Relaxed structures: Fm-3m KBr(100) on F-43m InSb(100)

2 cells of KBr(100) on 2 of InSb(100), with [010] along [001]; the film is strained by −0.3% and −0.3% in the plane and +0.3% along its normal. The learned potential PET-MAD placed the film on the substrate, for up to three pairs of terminations. DFT then relaxed up to 6 Å on each side of the interface, with the rest of the substrate held and the rest of the film rigid, and the same atoms of each slab alone.

The interface (12 Br, 14 In, 12 K and 14 Sb atoms), relaxed in r2SCAN+rVV10:
52
Lattice="4.6157 4.6157 0 -4.6157 4.6157 0 0 0 53.76" pbc="T T F"
Sb -0.364 2.307 7.139
Sb 0.401 6.923 7.141
In -2.288 6.902 7.164
In -4.61 4.614 8.835
In 0.002 4.613 8.834
Sb -2.303 4.629 10.493
Sb 2.312 4.602 10.49
In -2.308 2.308 12.106
In 2.308 2.308 12.106
Sb 0 2.308 13.738
Sb 0 6.923 13.738
In 0 0 15.37
In 0 4.616 15.37
Sb -2.308 4.616 17.001
Sb 2.308 4.616 17.001
In -2.308 2.308 18.633
In 2.308 2.308 18.633
Sb 0 2.308 20.265
Sb 0 6.923 20.265
In 0 0 21.897
In 0 4.616 21.897
Sb -2.298 4.62 23.521
Sb 2.298 4.619 23.512
In 2.277 2.32 25.155
In 2.279 6.92 25.153
Sb -0.019 1.933 26.837
Sb -0.017 7.308 26.836
In -0.127 4.621 27.288
Br -1.694 4.622 30.042
K 0.435 2.137 30.29
Br 2.55 4.617 30.299
K 0.443 7.103 30.29
Br 0.444 2.256 33.532
K -1.798 4.625 33.465
K 2.697 4.618 33.513
Br 0.45 6.988 33.533
K 0.463 2.32 36.781
Br -1.845 4.628 36.781
Br 2.771 4.628 36.781
K 0.463 6.936 36.781
Br 0.463 2.32 40.063
K -1.845 4.628 40.063
K 2.771 4.628 40.063
Br 0.463 6.936 40.063
Br -1.849 4.627 43.34
Br 2.767 4.627 43.34
K 0.475 2.328 43.351
K 0.475 6.944 43.351
Br 0.463 2.318 46.628
K -1.844 4.628 46.612
K 2.772 4.628 46.612
Br 0.463 6.934 46.628

The strained slab of Fm-3m KBr(100) alone (12 Br and 12 K atoms), relaxed in r2SCAN+rVV10:
24
Lattice="4.6157 4.6157 0 -4.6157 4.6157 0 0 0 30.24" pbc="T T F"
K 0.471 2.326 6.944
Br -1.843 4.637 6.921
Br 2.78 4.636 6.913
K 0.47 6.943 6.945
Br 0.471 2.327 10.208
K -1.833 4.633 10.196
K 2.777 4.633 10.198
Br 0.472 6.942 10.208
K 0.473 2.325 13.48
Br -1.835 4.632 13.48
Br 2.78 4.632 13.48
K 0.473 6.94 13.48
Br 0.473 2.325 16.763
K -1.835 4.632 16.763
K 2.78 4.632 16.763
Br 0.473 6.94 16.763
Br -1.839 4.631 20.04
Br 2.776 4.631 20.04
K 0.484 2.333 20.05
K 0.484 6.948 20.05
Br 0.473 2.322 23.327
K -1.834 4.632 23.312
K 2.781 4.632 23.312
Br 0.473 6.938 23.327

The interface (12 Br, 14 In, 12 K and 14 Sb atoms), relaxed in r2SCAN+rVV10:
52
Lattice="4.6157 4.6157 0 -4.6157 4.6157 0 0 0 57.6" pbc="T T F"
Sb 0.006 2.305 7.276
In 0.005 0.554 9.384
In 0.006 4.045 9.388
Sb -2.301 4.619 10.912
Sb 2.311 4.62 10.914
In -2.288 6.929 12.573
In 2.287 6.929 12.571
Sb 0 2.308 14.195
Sb 0 6.923 14.195
In 0 0 15.826
In 0 4.616 15.826
Sb -2.308 4.616 17.458
Sb 2.308 4.616 17.458
In -2.308 2.308 19.09
In 2.308 2.308 19.09
Sb 0 2.308 20.722
Sb 0 6.923 20.722
In 0 0 22.354
In 0 4.616 22.354
Sb -2.308 4.616 23.986
Sb 2.308 4.616 23.986
In 2.305 2.323 25.629
In 2.305 6.911 25.615
Sb -0.013 2.295 27.274
Sb 0.008 6.912 27.274
In -4.024 4.602 28.832
In -0.6 4.601 28.828
Sb -2.31 4.729 30.956
Br -0.007 0.146 33.873
K -2.31 2.436 33.887
K 2.306 2.468 33.88
Br 0.004 4.761 33.877
K 0.002 0.152 37.147
Br 2.31 2.458 37.15
K 0.003 4.767 37.149
Br -2.306 2.461 37.154
Br 0.001 0.159 40.423
K -2.307 2.466 40.423
K 2.309 2.466 40.423
Br 0.001 4.774 40.423
K 0.001 0.159 43.706
Br -2.307 2.466 43.706
Br 2.309 2.466 43.706
K 0.001 4.774 43.706
Br -0.004 0.158 46.983
K -2.296 2.475 46.993
K 2.32 2.475 46.993
Br -0.004 4.773 46.983
K 0.002 0.158 50.254
Br -2.307 2.465 50.27
Br 2.309 2.465 50.27
K 0.002 4.774 50.254
